Relaxed point defects in Mg4SnGe11Se24 (P2)

Each is one defect in a periodic cell, named by the atoms that it adds and removes. Nearby atoms may have rearranged, and its site needn't be the most stable one. Unless it was free, the lattice is the bulk crystal's, which may come from another functional.

Mg in place of one Ge atom (Ge21Mg9Se48Sn2, charge -2), relaxed in r2SCAN+rVV10:
80
Lattice="12.972 0 -0.8377 1.7329 11.2684 -6.8819 -1.7329 11.2684 6.8819" pbc="T T T"
Se 13.166 12.275 -6.915
Se 9.41 11.89 -5.726
Se 6.175 10.633 -5.39
Se 9.44 8.08 -4.867
Se 2.968 13.731 -4.361
Se 2.392 10.283 -4.256
Mg 13.808 12.441 -4.26
Ge 13.822 8.3 -4.242
Ge 10.047 10.21 -4.126
Ge 7.299 13.991 -4.003
Mg 7.352 6.866 -3.862
Mg 11.142 15.965 -3.946
Ge 3.523 15.883 -3.693
Ge 4.679 10.237 -3.577
Se 12.321 10.225 -3.395
Se 11.795 13.657 -3.336
Se 5.876 4.649 -3.014
Se 5.789 15.916 -3.021
Se 5.243 8.084 -2.878
Se 11.783 6.376 -2.528
Se 8.568 10.581 -2.296
Se 11.901 17.681 -2.25
Se 2.055 5.064 -1.959
Se 5.327 11.891 -1.965
Se 1.972 16.38 -1.956
Se 8.555 3.119 -1.411
Se 8.604 14.403 -1.425
Se 8.056 6.594 -1.267
Se 8.038 17.87 -1.257
Se 2.097 8.858 -0.951
Sn 12.937 14.445 -1.022
Se 2.13 20.137 -0.914
Mg 12.953 10.097 -0.775
Se 1.581 12.195 -0.82
Mg 12.924 21.32 -0.816
Ge 9.161 0.984 -0.674
Sn 12.9 3.391 -0.746
Ge 9.176 12.273 -0.684
Ge 10.382 6.642 -0.599
Ge 10.348 18.078 -0.577
Ge 6.486 19.819 -0.471
Mg 6.484 4.384 -0.37
Ge 6.54 8.56 -0.445
Mg 6.509 15.607 -0.425
Ge 2.692 6.702 -0.318
Ge 2.669 17.964 -0.271
Ge 3.768 0.971 -0.177
Ge 3.834 12.251 -0.137
Se 11.424 12.247 0.056
Se 10.867 8.795 0.164
Se 10.775 20.213 0.25
Se 4.959 6.619 0.361
Se 4.966 17.847 0.381
Se 4.305 3.15 0.477
Se 4.357 14.429 0.526
Se 10.898 4.927 0.871
Se 10.913 16.322 0.982
Se 7.645 11.861 1.115
Se 1.202 6.262 1.508
Se 4.448 10.59 1.495
Se 1.261 17.538 1.602
Se 7.751 8.028 2.056
Se 7.038 4.635 2.161
Se 7.13 15.919 2.186
Se 1.334 13.658 2.584
Ge 12.051 8.317 2.691
Ge 8.286 10.193 2.729
Se 0.653 10.297 2.66
Ge 9.441 15.915 2.791
Mg 5.618 6.771 2.99
Ge 5.633 13.918 3.049
Ge 1.868 15.82 3.174
Ge 2.943 10.198 3.308
Se 10.564 10.325 3.443
Mg -0.85 12.549 3.499
Se 9.953 13.779 3.527
Se 3.487 8.026 3.957
Se 6.806 10.59 4.565
Se 3.617 11.804 4.966
Se -0.231 12.218 6.094

Mg in place of one Ge atom (Ge21Mg9Se48Sn2, charge -4), loosely relaxed in r2SCAN+rVV10:
80
Lattice="12.972 0 -0.8377 1.7329 11.2684 -6.8819 -1.7329 11.2684 6.8819" pbc="T T T"
Se 13.088 12.211 -6.902
Se 9.424 12.081 -5.47
Se 6.187 10.615 -5.425
Se 9.427 8.174 -4.908
Se 2.99 13.709 -4.368
Se 2.379 10.25 -4.306
Ge 10.044 10.255 -4.058
Ge 7.335 14.053 -4.028
Mg 7.323 6.924 -3.894
Mg 11.125 15.895 -3.932
Ge 3.532 15.873 -3.702
Ge 4.67 10.203 -3.623
Ge 0.901 8.251 -3.441
Se 12.344 10.17 -3.388
Mg 0.867 12.371 -3.439
Se 11.878 13.627 -3.315
Se 5.871 4.646 -3.071
Se 5.803 15.961 -3.052
Se 5.197 8.058 -2.937
Se 11.75 6.321 -2.556
Se 11.869 17.659 -2.297
Se 8.609 10.62 -2.235
Se 5.358 11.847 -2.007
Se 1.977 16.347 -1.963
Se 2.063 5.046 -1.926
Se 8.737 14.61 -1.584
Se 8.497 2.981 -1.483
Se 8.046 6.645 -1.264
Se 8.021 17.956 -1.224
Sn 12.98 14.39 -0.978
Se 2.137 8.876 -0.884
Se 2.144 20.069 -0.884
Mg 12.911 21.32 -0.906
Mg 12.933 10.054 -0.772
Se 1.616 12.157 -0.819
Ge 9.151 12.455 -0.777
Sn 12.837 3.286 -0.744
Ge 10.37 6.594 -0.609
Ge 10.345 18.007 -0.586
Ge 9.008 0.895 -0.549
Mg 6.566 15.653 -0.472
Ge 6.521 20.072 -0.467
Mg 6.527 4.407 -0.448
Ge 2.696 6.707 -0.294
Ge 3.785 0.986 -0.17
Ge 6.569 8.637 -0.247
Ge 3.882 12.269 -0.179
Ge 2.69 17.894 -0.237
Se 11.398 12.249 0.037
Se 10.901 8.712 0.184
Se 10.9 20.09 0.318
Se 4.34 3.171 0.448
Se 4.958 6.611 0.362
Se 4.343 14.489 0.428
Se 4.957 17.809 0.372
Se 10.847 4.852 0.848
Se 7.486 12.02 0.77
Se 10.908 16.251 0.99
Se 1.179 6.236 1.508
Se 4.552 10.705 1.542
Se 1.192 17.463 1.568
Se 7.054 4.691 2.085
Se 7.647 8.285 2.088
Se 7.128 15.952 2.16
Se 1.319 13.627 2.624
Se 0.692 10.267 2.657
Ge 5.602 13.927 2.846
Ge 9.429 15.834 2.796
Ge 8.097 10.597 2.922
Mg 5.675 6.838 2.977
Ge 1.846 15.806 3.182
Ge 2.981 10.227 3.286
Se 10.608 10.218 3.402
Mg -0.88 12.403 3.502
Se 9.91 13.678 3.496
Ge -0.846 8.291 3.62
Se 3.536 8.073 3.96
Se 3.624 11.83 4.964
Se 6.718 10.215 5.139
Se -0.212 12.208 6.099

Mg in place of one Ge atom (Ge21Mg9Se48Sn2, charge +1, atomic moments summing to 0.7 μB), relaxed in r2SCAN+rVV10:
80
Lattice="12.972 0 -0.8377 1.7329 11.2684 -6.8819 -1.7329 11.2684 6.8819" pbc="T T T"
Se 13.197 12.233 -6.87
Se 6.21 10.456 -5.707
Se 9.358 11.964 -5.738
Se 9.408 8.11 -4.771
Se 2.322 10.185 -4.36
Ge 13.703 8.237 -4.275
Mg 13.753 12.302 -4.224
Ge 9.9 10.275 -4.103
Se 3.209 13.528 -4.124
Ge 11.157 15.901 -4.023
Ge 4.659 10.241 -3.937
Ge 7.535 13.893 -3.853
Mg 7.269 7.008 -3.758
Ge 3.705 15.887 -3.587
Se 12.191 10.23 -3.442
Se 11.655 13.717 -3.385
Se 5.839 4.731 -2.998
Se 5.967 15.898 -3.008
Se 5.248 8.361 -2.758
Se 4.877 12.407 -2.74
Se 11.821 17.527 -2.376
Se 11.837 6.251 -2.314
Se 8.39 10.694 -2.266
Se 2.059 5.011 -1.911
Se 2.168 16.165 -1.782
Se 8.644 3.185 -1.395
Se 8.631 14.468 -1.358
Se 7.975 6.633 -1.167
Se 8.014 17.896 -1.22
Se 2.038 8.774 -0.954
Se 2.037 20.026 -1.022
Se 1.467 12.157 -0.879
Sn 12.992 14.297 -0.946
Mg 12.895 21.255 -0.874
Mg 12.933 10.109 -0.841
Ge 9.182 1.048 -0.642
Ge 10.259 6.702 -0.553
Ge 9.112 12.308 -0.632
Ge 10.294 17.935 -0.571
Mg 6.508 4.353 -0.399
Ge 6.459 19.887 -0.391
Ge 3.916 0.985 -0.322
Mg 6.553 15.738 -0.339
Sn 0.056 3.121 -0.189
Ge 2.678 6.663 -0.246
Ge 2.7 17.952 -0.228
Ge 6.518 8.645 -0.106
Mg 3.84 12.184 -0.132
Se 11.374 12.222 0.038
Se 10.798 8.855 0.118
Se 10.788 20.084 0.15
Se 4.966 6.579 0.418
Se 4.973 17.952 0.489
Se 4.403 3.084 0.568
Se 4.545 14.457 0.6
Se 10.904 5.012 1.041
Se 10.941 16.28 1.053
Se 7.58 11.913 1.161
Se 4.602 10.435 1.532
Se 1.21 6.134 1.602
Se 1.224 17.583 1.605
Se 7.152 4.722 2.203
Se 7.762 8.07 2.175
Se 7.176 16.048 2.255
Se 1.322 13.722 2.439
Ge 12.052 8.299 2.551
Se 0.688 10.227 2.591
Ge 8.269 10.275 2.808
Ge 5.582 14.08 2.886
Ge 9.449 15.951 2.873
Mg 5.555 6.928 3.056
Ge 3.018 10.1 3.209
Ge 1.845 15.874 3.165
Se 10.58 10.309 3.406
Mg -0.777 12.444 3.431
Se 10.03 13.76 3.538
Se 3.421 7.994 4.125
Se 6.813 10.637 4.648
Se 3.614 11.924 4.703
Se -0.135 12.151 6.018

Mg in place of one Ge atom (Ge21Mg9Se48Sn2, charge -1, atomic moments summing to 0.7 μB), relaxed in r2SCAN+rVV10:
80
Lattice="12.972 0 -0.8377 1.7329 11.2684 -6.8819 -1.7329 11.2684 6.8819" pbc="T T T"
Se 13.164 12.28 -6.902
Se 9.472 11.974 -5.641
Se 6.197 10.619 -5.416
Se 9.449 8.09 -4.871
Se 2.959 13.726 -4.354
Se 2.4 10.277 -4.255
Mg 13.816 12.427 -4.255
Ge 13.825 8.294 -4.239
Ge 10.044 10.208 -4.105
Ge 7.285 13.994 -4.01
Mg 11.14 16.002 -3.975
Mg 7.364 6.873 -3.861
Ge 3.515 15.876 -3.679
Ge 4.693 10.235 -3.599
Se 12.324 10.224 -3.388
Se 11.796 13.687 -3.281
Se 5.882 4.639 -3.022
Se 5.784 15.921 -3.02
Se 5.251 8.086 -2.882
Se 11.794 6.37 -2.541
Se 8.561 10.554 -2.275
Se 11.929 17.655 -2.236
Se 5.335 11.9 -1.992
Se 2.063 5.044 -1.941
Se 1.974 16.35 -1.913
Se 8.556 3.123 -1.409
Se 8.607 14.394 -1.429
Se 8.051 6.591 -1.266
Se 8.036 17.871 -1.257
Se 2.1 8.84 -0.959
Sn 12.914 14.328 -0.954
Se 2.128 20.141 -0.923
Sn 12.905 3.383 -0.752
Mg 12.953 10.05 -0.775
Se 1.587 12.181 -0.813
Mg 12.923 21.331 -0.811
Ge 9.159 0.987 -0.666
Ge 9.136 12.262 -0.674
Ge 10.379 6.633 -0.617
Ge 10.347 18.079 -0.589
Ge 6.492 19.826 -0.478
Mg 6.486 4.391 -0.367
Ge 6.534 8.562 -0.447
Mg 6.511 15.603 -0.431
Ge 2.689 6.694 -0.294
Ge 2.687 17.977 -0.27
Ge 3.774 0.973 -0.178
Ge 3.858 12.246 -0.154
Se 11.401 12.214 0.061
Se 10.867 8.772 0.176
Se 10.778 20.206 0.246
Se 4.959 6.618 0.361
Se 4.978 17.853 0.381
Se 4.306 3.152 0.483
Se 4.368 14.416 0.529
Se 10.899 4.916 0.853
Se 10.931 16.313 0.964
Se 7.633 11.867 1.142
Se 1.191 6.264 1.526
Se 4.447 10.572 1.473
Se 1.246 17.572 1.587
Se 7.749 8.03 2.065
Se 7.031 4.635 2.168
Se 7.143 15.92 2.179
Se 1.253 13.772 2.432
Ge 12.048 8.302 2.711
Se 0.645 10.288 2.655
Ge 8.273 10.191 2.754
Ge 9.454 15.899 2.784
Mg 5.612 6.779 2.988
Ge 5.669 13.91 3.047
Ge 1.878 15.905 3.178
Ge 2.94 10.21 3.289
Se 10.557 10.313 3.449
Mg -0.854 12.517 3.498
Se 9.962 13.766 3.527
Se 3.486 8.046 3.963
Se 6.781 10.59 4.586
Se 3.554 11.914 4.875
Se -0.223 12.226 6.083

Mg in place of one Se atom (Ge22Mg9Se47Sn2, charge +2), loosely relaxed in r2SCAN+rVV10:
80
Lattice="12.972 0 -0.8377 1.7329 11.2684 -6.8819 -1.7329 11.2684 6.8819" pbc="T T T"
Se 13.229 12.281 -6.911
Se 9.42 11.578 -5.894
Se 6.152 10.659 -5.287
Se 9.561 7.927 -4.852
Se 2.388 10.329 -4.263
Mg 13.81 12.543 -4.296
Se 3.167 13.876 -4.242
Ge 10.685 16.115 -4.242
Ge 10.15 10.039 -4.137
Mg 9.073 13.434 -4.082
Mg 7.395 6.828 -3.88
Ge 5.762 13.547 -3.638
Se 11.624 13.863 -3.565
Ge 3.53 16.139 -3.643
Ge 0.887 8.32 -3.489
Ge 4.618 10.067 -3.539
Se 12.384 10.294 -3.44
Se 5.867 4.638 -3.147
Se 5.823 16.11 -3.084
Se 5.247 7.944 -2.875
Se 8.538 10.737 -2.506
Se 11.838 6.269 -2.413
Se 11.771 17.505 -2.431
Se 2.026 16.415 -1.846
Se 2.25 4.947 -1.744
Se 5.307 11.517 -1.717
Se 8.411 14.298 -1.714
Se 8.663 3.242 -1.288
Se 8.098 6.614 -1.262
Se 8.025 17.915 -1.321
Se 2.235 8.858 -0.973
Se 2.165 20.225 -0.951
Sn 12.87 3.359 -0.927
Sn 12.817 14.567 -0.903
Se 1.488 12.268 -0.85
Se 1.642 1.116 -0.748
Ge 9.231 1.069 -0.731
Ge 9.17 12.272 -0.727
Ge 10.33 18.029 -0.657
Mg 6.466 4.5 -0.622
Ge 10.385 6.692 -0.534
Mg 6.505 15.752 -0.512
Ge 6.585 8.563 -0.426
Ge 6.484 19.837 -0.4
Ge 2.794 6.731 -0.234
Ge 2.671 18.077 -0.239
Ge 3.916 1.021 -0.124
Ge 3.716 12.266 -0.089
Mg 0.081 10.053 0.01
Se 11.404 12.287 -0.027
Mg 0.013 21.365 -0.004
Se 10.874 8.896 0.086
Se 10.853 20.152 0.157
Se 4.958 17.883 0.41
Se 5.105 6.589 0.498
Se 4.407 14.432 0.493
Se 4.912 3.006 0.821
Se 10.852 16.293 0.947
Se 7.644 11.897 1.061
Se 10.932 5.168 1.18
Se 1.188 6.407 1.515
Se 4.392 10.676 1.57
Se 1.159 17.625 1.563
Se 7.822 8.097 2.039
Se 7.156 15.883 2.104
Se 1.254 13.808 2.438
Ge 12.082 8.387 2.577
Se 0.638 10.391 2.624
Ge 8.362 10.281 2.716
Ge 9.431 15.92 2.811
Ge 5.6 13.915 2.868
Mg 5.582 7.256 3.044
Ge 1.818 15.943 3.154
Ge 2.888 10.314 3.366
Se 10.626 10.383 3.431
Mg -0.801 12.568 3.477
Se 9.995 13.766 3.539
Se 3.412 8.148 4.058
Se 6.862 10.679 4.518
Se 3.647 11.945 4.938

Mg in place of one Se atom (Ge22Mg9Se47Sn2, charge -2), loosely relaxed in r2SCAN+rVV10:
80
Lattice="12.972 0 -0.8377 1.7329 11.2684 -6.8819 -1.7329 11.2684 6.8819" pbc="T T T"
Se 13.118 12.329 -6.84
Se 9.333 11.922 -5.72
Se 6.085 10.456 -5.484
Se 9.448 8.085 -4.861
Ge 13.762 8.46 -4.388
Se 2.899 13.993 -4.315
Se 2.376 10.426 -4.246
Ge 9.985 10.243 -4.141
Ge 11.315 16.281 -3.967
Mg 7.327 6.854 -3.893
Ge 7.534 13.95 -3.783
Ge 4.664 10.227 -3.582
Se 12.276 10.425 -3.487
Mg 0.867 12.712 -3.397
Ge 3.418 16.231 -3.431
Se 11.75 13.984 -3.33
Se 5.84 4.61 -3.008
Se 5.919 15.756 -3.045
Se 5.275 8.104 -2.816
Mg 12.73 18.446 -2.754
Se 11.74 6.24 -2.607
Se 8.548 10.51 -2.249
Se 5.298 11.926 -2.017
Se 2.086 5.058 -1.763
Se 1.486 16.278 -1.464
Se 8.548 3.122 -1.428
Se 8.001 6.58 -1.269
Se 8.683 14.366 -1.296
Se 8.132 17.849 -1.202
Se 2.261 9.083 -1.06
Se 1.784 19.881 -0.908
Se 1.514 12.347 -0.796
Ge 10.59 17.996 -0.766
Mg 12.867 21.485 -0.76
Ge 10.329 6.54 -0.747
Sn 12.771 14.536 -0.693
Ge 9.121 1.003 -0.645
Ge 9.139 12.189 -0.624
Mg 6.504 15.628 -0.499
Ge 6.543 19.751 -0.47
Mg 6.474 4.333 -0.373
Ge 2.719 6.934 -0.389
Ge 6.504 8.541 -0.33
Ge 3.802 0.929 -0.165
Ge 3.798 12.252 -0.184
Mg 0.074 10.165 -0.104
Se 10.966 8.707 -0.002
Ge 2.516 17.852 -0.023
Sn 0.003 3.281 0.064
Se 11.393 12.086 0.067
Se 10.793 20.182 0.21
Se 4.941 6.603 0.435
Se 4.897 17.808 0.381
Se 4.361 14.408 0.515
Se 4.4 3.043 0.591
Se 10.905 4.894 0.821
Se 7.594 11.788 1.146
Se 10.953 16.34 1.069
Se 1.037 6.303 1.168
Se 4.476 10.606 1.477
Se 1.216 17.637 1.932
Se 7.726 8.005 2.144
Se 7.086 15.879 2.147
Se 7.236 4.648 2.175
Ge -0.426 7.864 2.593
Se 0.685 10.179 2.563
Se 1.237 13.659 2.617
Mg 12.031 12.348 2.673
Ge 9.397 15.75 2.743
Ge 8.259 10.182 2.821
Ge 5.582 13.899 2.976
Mg 5.633 6.638 3.119
Ge 2.982 10.104 3.267
Ge 1.795 15.789 3.333
Se 10.517 9.99 3.468
Se 9.881 13.606 3.499
Se 3.437 7.937 3.95
Se 6.76 10.584 4.629
Se 3.554 11.786 4.892
Se -0.217 12.217 6.078

Mg in place of one Se atom (Ge22Mg9Se47Sn2, charge -4), relaxed in r2SCAN+rVV10:
80
Lattice="12.972 0 -0.8377 1.7329 11.2684 -6.8819 -1.7329 11.2684 6.8819" pbc="T T T"
Se 13.2 12.318 -6.865
Se 9.341 11.84 -5.776
Se 6.127 10.442 -5.439
Se 9.371 8.051 -4.791
Ge 13.793 8.406 -4.553
Se 2.385 10.421 -4.285
Se 2.896 14.037 -4.336
Ge 10.003 10.219 -4.141
Ge 11.352 16.272 -3.866
Mg 7.282 6.67 -3.791
Ge 7.668 13.913 -3.746
Ge 4.646 10.113 -3.59
Se 12.282 10.389 -3.513
Ge 3.499 16.283 -3.499
Mg 0.865 12.724 -3.426
Se 11.747 13.941 -3.386
Se 5.971 15.615 -3.021
Se 5.943 4.468 -2.895
Se 5.147 7.941 -2.907
Se 11.734 6.235 -2.56
Mg 12.819 18.474 -2.484
Se 8.577 10.534 -2.252
Se 5.292 11.823 -2.026
Se 2.168 4.989 -1.716
Se 1.647 16.373 -1.635
Se 8.638 3.084 -1.344
Se 8.008 6.588 -1.192
Se 8.741 14.377 -1.236
Se 2.25 9.036 -1.087
Se 8.01 17.868 -1.128
Se 2.069 20.188 -1.129
Se 1.542 12.372 -0.834
Ge 10.477 18.002 -0.794
Mg 12.953 21.475 -0.793
Ge 10.326 6.577 -0.685
Ge 9.212 0.944 -0.625
Ge 9.207 12.189 -0.615
Sn 12.87 14.604 -0.617
Mg 6.506 15.568 -0.487
Mg 6.52 4.319 -0.351
Ge 2.641 6.876 -0.39
Ge 6.415 19.715 -0.328
Ge 3.826 0.906 -0.152
Ge 6.425 8.478 -0.217
Mg 0.097 10.183 -0.153
Ge 3.813 12.222 -0.186
Ge 2.477 18.1 -0.175
Se 10.95 8.77 -0.007
Sn 0.051 3.421 0.071
Se 11.453 12.13 0.065
Se 10.725 20.237 0.156
Se 4.884 6.546 0.495
Se 4.801 17.776 0.452
Se 4.405 14.344 0.551
Se 4.495 2.975 0.655
Se 10.908 4.94 0.894
Se 7.62 11.762 1.117
Se 10.952 16.435 1.126
Se 0.919 6.379 1.172
Se 0.568 17.957 1.179
Se 4.476 10.561 1.482
Se 7.649 8.008 2.145
Se 7.123 15.846 2.149
Se 7.275 4.65 2.207
Se 0.691 10.238 2.495
Se 1.179 13.824 2.615
Ge -0.484 7.96 2.668
Ge 8.271 10.178 2.81
Ge 9.415 15.746 2.766
Ge 1.833 16.167 3.103
Mg 5.585 6.553 3.167
Ge 5.697 13.892 3.153
Ge 2.964 10.076 3.26
Se 10.511 9.921 3.498
Mg -0.83 12.46 3.501
Se 9.917 13.592 3.483
Se 3.408 7.904 3.946
Se 6.771 10.594 4.608
Se 3.526 11.786 4.858
Se -0.191 12.298 6.094

Mg in place of one Se atom (Ge22Mg9Se47Sn2, charge -1, atomic moments summing to 0.7 μB), relaxed in r2SCAN+rVV10:
80
Lattice="12.972 0 -0.8377 1.7329 11.2684 -6.8819 -1.7329 11.2684 6.8819" pbc="T T T"
Se 13.106 12.317 -6.843
Se 9.334 11.93 -5.708
Se 6.093 10.467 -5.481
Se 9.466 8.091 -4.848
Ge 13.765 8.435 -4.382
Se 2.92 13.873 -4.324
Se 2.373 10.404 -4.236
Mg 13.791 12.662 -4.236
Ge 9.984 10.252 -4.126
Ge 11.29 16.27 -3.962
Mg 7.345 6.87 -3.87
Ge 7.439 13.946 -3.845
Ge 4.664 10.227 -3.583
Se 12.279 10.41 -3.485
Ge 3.408 16.049 -3.5
Se 11.735 13.977 -3.318
Se 5.847 4.618 -3.005
Se 5.838 15.834 -3.027
Se 5.26 8.097 -2.829
Mg 12.709 18.453 -2.74
Se 11.753 6.237 -2.602
Se 8.553 10.512 -2.233
Se 5.308 11.906 -1.994
Se 2.066 5.072 -1.797
Se 1.652 16.275 -1.54
Se 8.552 3.136 -1.421
Se 8.005 6.585 -1.26
Se 8.631 14.383 -1.345
Se 8.132 17.854 -1.204
Se 2.222 9.038 -1.031
Se 1.78 19.872 -0.914
Sn 12.95 3.253 -0.831
Se 1.526 12.335 -0.803
Ge 10.592 17.987 -0.776
Mg 12.861 21.476 -0.752
Ge 10.331 6.524 -0.741
Sn 12.841 14.532 -0.725
Ge 9.109 1.011 -0.647
Ge 9.124 12.225 -0.637
Mg 6.496 15.636 -0.465
Ge 6.585 19.78 -0.45
Mg 6.48 4.341 -0.367
Ge 2.725 6.898 -0.366
Ge 6.494 8.555 -0.348
Ge 3.794 0.936 -0.16
Ge 3.808 12.263 -0.17
Mg 0.058 10.18 -0.097
Se 10.986 8.689 0.004
Se 11.398 12.163 0.038
Ge 2.586 17.88 -0.023
Se 10.791 20.164 0.212
Se 4.948 6.606 0.436
Se 4.939 17.834 0.401
Se 4.361 14.418 0.533
Se 4.367 3.078 0.562
Se 10.895 4.874 0.831
Se 10.961 16.306 1.032
Se 7.611 11.817 1.16
Se 1.102 6.27 1.297
Se 4.473 10.605 1.479
Se 1.217 17.615 1.877
Se 7.721 8.025 2.133
Se 7.185 4.654 2.201
Se 7.108 15.885 2.164
Ge -0.445 7.879 2.636
Se 0.673 10.183 2.564
Se 1.225 13.672 2.589
Mg 12.038 12.339 2.662
Ge 9.421 15.749 2.737
Ge 8.255 10.194 2.83
Ge 5.599 13.901 2.989
Mg 5.62 6.712 3.113
Ge 2.974 10.128 3.27
Ge 1.809 15.799 3.322
Se 10.515 9.99 3.468
Se 9.899 13.607 3.517
Se 3.437 7.976 3.984
Se 6.742 10.592 4.631
Se 3.53 11.829 4.877
Se -0.223 12.203 6.07

Mg in place of one Se atom (Ge22Mg9Se47Sn2, charge -3, atomic moments summing to 0.7 μB), loosely relaxed in r2SCAN+rVV10:
80
Lattice="12.972 0 -0.8377 1.7329 11.2684 -6.8819 -1.7329 11.2684 6.8819" pbc="T T T"
Se 13.122 12.305 -6.844
Se 9.352 11.927 -5.744
Se 6.121 10.47 -5.485
Se 9.493 8.119 -4.812
Ge 13.777 8.422 -4.415
Se 2.91 13.963 -4.29
Se 2.384 10.413 -4.239
Mg 13.808 12.72 -4.231
Ge 10.024 10.289 -4.122
Mg 7.336 6.863 -3.947
Ge 11.283 16.255 -3.946
Ge 7.552 13.969 -3.771
Ge 4.68 10.242 -3.603
Se 12.31 10.428 -3.478
Se 11.656 13.915 -3.368
Ge 3.401 16.197 -3.369
Se 5.95 15.77 -3.05
Se 5.815 4.646 -3.04
Se 5.284 8.113 -2.866
Mg 12.734 18.451 -2.712
Se 11.731 6.222 -2.583
Se 8.551 10.554 -2.26
Se 5.314 11.94 -2.022
Se 2.079 5.019 -1.707
Se 1.246 16.282 -1.652
Se 8.534 3.114 -1.456
Se 7.992 6.601 -1.291
Se 8.682 14.397 -1.275
Se 8.248 17.869 -1.211
Se 2.256 9.054 -1.041
Se 1.767 19.817 -0.856
Se 1.521 12.357 -0.801
Sn 12.754 14.562 -0.787
Ge 10.673 17.967 -0.758
Mg 12.914 21.456 -0.756
Ge 9.131 1 -0.674
Ge 10.31 6.523 -0.731
Ge 9.161 12.217 -0.624
Mg 6.527 15.756 -0.497
Mg 6.466 4.347 -0.406
Ge 2.697 6.909 -0.356
Ge 6.709 19.765 -0.367
Ge 6.486 8.559 -0.346
Ge 3.809 0.931 -0.169
Ge 3.806 12.308 -0.199
Mg 0.08 10.177 -0.105
Se 10.971 8.7 -0.016
Ge 2.511 17.69 -0.035
Sn 0.004 3.279 0.112
Se 11.398 12.075 0.076
Se 10.817 20.171 0.219
Se 5.065 17.939 0.346
Se 4.939 6.608 0.429
Se 4.354 14.484 0.46
Se 4.419 3.038 0.591
Se 10.877 4.869 0.834
Se 7.602 11.817 1.133
Se 10.961 16.343 1.122
Se 1.039 6.301 1.237
Se 4.482 10.665 1.467
Se 1.092 17.65 1.936
Se 7.22 4.647 2.135
Se 7.713 8.041 2.108
Se 7.105 15.874 2.157
Ge -0.426 7.886 2.615
Se 0.699 10.194 2.561
Se 1.229 13.7 2.603
Mg 12.067 12.354 2.672
Ge 8.277 10.211 2.806
Ge 9.397 15.717 2.77
Ge 5.549 13.925 2.939
Mg 5.658 6.647 3.12
Ge 3.005 10.12 3.263
Ge 1.741 15.845 3.32
Se 10.521 9.972 3.481
Se 9.905 13.577 3.515
Se 3.49 7.977 3.95
Se 6.77 10.574 4.613
Se 3.563 11.811 4.887
Se -0.209 12.211 6.082

Sn in place of one Mg atom (Ge22Mg7Se48Sn3, charge +2), relaxed in r2SCAN+rVV10:
80
Lattice="12.972 0 -0.8377 1.7329 11.2684 -6.8819 -1.7329 11.2684 6.8819" pbc="T T T"
Se 13.147 12.233 -6.892
Se 9.368 11.906 -5.749
Se 6.169 10.581 -5.415
Se 9.464 8.054 -4.832
Ge 13.824 8.285 -4.458
Se 3.028 13.712 -4.352
Se 2.385 10.32 -4.27
Mg 13.833 12.535 -4.306
Ge 9.962 10.22 -4.151
Ge 11.131 15.863 -4.032
Mg 7.308 6.901 -3.854
Ge 7.345 13.933 -3.881
Ge 3.594 15.865 -3.701
Ge 4.677 10.228 -3.59
Se 12.302 10.282 -3.523
Se 11.703 13.718 -3.348
Se 5.852 4.667 -3.032
Se 5.866 15.937 -3.034
Se 5.157 8.07 -2.852
Se 11.773 6.278 -2.408
Se 11.771 17.518 -2.373
Se 8.524 10.57 -2.288
Se 5.334 11.899 -1.99
Se 2.041 16.356 -1.95
Se 2.052 5.059 -1.913
Se 8.613 3.157 -1.397
Se 8.639 14.428 -1.385
Se 7.992 6.592 -1.248
Se 8.004 17.855 -1.242
Se 2.166 8.836 -0.974
Se 2.129 20.118 -0.963
Se 1.557 12.247 -0.815
Ge 9.144 0.995 -0.685
Ge 9.109 12.26 -0.686
Ge 10.274 6.64 -0.604
Ge 10.27 17.942 -0.556
Mg 6.488 4.338 -0.42
Ge 6.49 8.59 -0.417
Mg 6.487 15.594 -0.42
Ge 6.492 19.847 -0.417
Ge 2.71 17.949 -0.28
Ge 3.835 0.994 -0.155
Ge 2.704 6.645 -0.235
Ge 3.867 12.256 -0.152
Sn 0.003 3.203 -0.001
Sn 0.002 10.043 -0.002
Se 11.42 12.248 -0.022
Sn 0.002 14.573 0.001
Mg 0.001 21.386 -0.001
Se 10.811 8.832 0.133
Se 10.85 20.112 0.124
Se 4.985 6.594 0.411
Se 4.975 17.859 0.406
Se 4.338 14.426 0.543
Se 4.362 3.157 0.556
Se 10.928 5.054 1.074
Se 10.938 16.348 1.113
Se 7.642 11.898 1.151
Se 4.453 10.567 1.449
Se 1.202 17.522 1.532
Se 1.204 6.284 1.568
Se 7.821 8.07 2.013
Se 7.124 4.664 2.191
Se 7.109 15.932 2.192
Se 1.272 13.721 2.511
Se 0.675 10.281 2.681
Ge 8.3 10.229 2.751
Ge 9.38 15.859 2.861
Mg 5.671 6.9 3.018
Ge 5.626 13.932 3.042
Ge 1.844 15.868 3.19
Ge 3.015 10.218 3.311
Se 10.592 10.32 3.43
Mg -0.855 12.534 3.469
Se 9.947 13.708 3.516
Ge -0.843 8.287 3.621
Se 3.515 8.054 3.996
Se 6.809 10.581 4.576
Se 3.609 11.907 4.907
Se -0.169 12.232 6.056
